Relaxed point defects in SrSn3O4 (P-62c)

Each is one defect in a periodic cell, named by the atoms that it adds and removes. Nearby atoms may have rearranged, and its site needn't be the most stable one. Unless it was free, the lattice is the bulk crystal's, which may come from another functional.

One O vacancy (O47Sn36Sr12), relaxed in HSE06:
95
Lattice="0 0 11.957 11.2586 6.5002 0 -11.2586 6.5002 0" pbc="T T T"
O -0.734 6.5 0
O 6.637 6.5 0
O -1.272 2.626 0.108
O 2.116 4.095 0.136
O -5.074 9.012 0.118
O -7.581 8.551 1.086
O -3.693 2.181 1.329
Sr 7.539 4.377 1.442
Sn -9.364 7.357 1.354
Sn -1.823 1.183 1.493
Sn 3.666 4.154 1.504
Sn -3.775 4.276 1.453
Sn -1.755 7.547 1.475
Sn -5.733 7.613 1.479
Sn 1.87 7.636 1.465
Sn 5.741 7.632 1.46
Sn 0.014 10.728 1.465
Sr 3.823 10.739 1.538
Sr 0.016 4.325 1.604
O 0.036 8.641 1.712
O -5.219 3.935 2.924
O -8.262 6.436 2.913
O 2.469 9.056 2.861
O -1.482 10.539 2.864
O -0.882 6.472 3
O 6.661 6.635 3
O -1.565 2.448 3.099
O 2.422 3.814 3.114
O -5.507 8.866 3.096
O 7.449 4.334 4.226
O -0.006 4.296 4.374
Sn -9.282 5.422 4.422
Sr -0.037 8.637 4.408
Sn -3.908 8.734 4.419
Sn -1.931 11.812 4.409
Sn -5.599 5.267 4.473
Sn 1.863 5.272 4.494
Sn -1.794 5.421 4.506
Sn 5.71 5.509 4.454
Sr 7.518 8.65 4.484
Sn 3.686 8.699 4.481
Sn -0.12 2.193 4.554
Sr -7.578 8.592 4.565
O 3.776 10.811 4.601
O 2.155 8.962 5.841
O -5.102 3.876 5.912
O -1.496 10.418 5.881
O -8.419 6.5 5.978
O -0.808 6.5 5.978
O 6.726 6.5 5.978
O -5.102 9.124 6.045
O -1.496 2.582 6.076
O 2.155 4.038 6.116
O 3.776 2.19 7.356
Sr -7.578 4.409 7.392
Sn -0.12 10.807 7.403
Sn -1.931 1.188 7.548
Sn -3.908 4.266 7.538
Sn 3.686 4.301 7.476
Sr -0.037 4.364 7.549
Sr 7.518 4.351 7.473
Sn 5.71 7.491 7.503
Sn -9.282 7.578 7.535
Sn -1.794 7.58 7.451
Sn -5.599 7.733 7.484
Sn 1.863 7.729 7.463
O -0.006 8.704 7.583
O 7.449 8.667 7.731
O 2.422 9.187 8.843
O -5.507 4.135 8.861
O -1.565 10.552 8.858
O 6.661 6.365 8.957
O -0.882 6.528 8.957
O -8.262 6.565 9.044
O -5.219 9.065 9.033
O -1.482 2.462 9.093
O 2.469 3.945 9.096
O 0.036 4.359 10.245
Sr 3.823 2.261 10.419
Sr 0.016 8.675 10.353
Sn 0.014 2.272 10.492
Sn -5.733 5.387 10.478
Sn 1.87 5.364 10.492
Sn 5.741 5.368 10.497
Sn -1.755 5.453 10.482
Sr 7.539 8.624 10.515
Sn -3.775 8.724 10.504
Sn 3.666 8.846 10.453
Sn -1.823 11.817 10.464
Sn -9.364 5.644 10.603
O -3.693 10.819 10.628
O -7.581 4.449 10.871
O -5.074 3.989 11.839
O 2.116 8.905 11.821
O -1.272 10.374 11.849
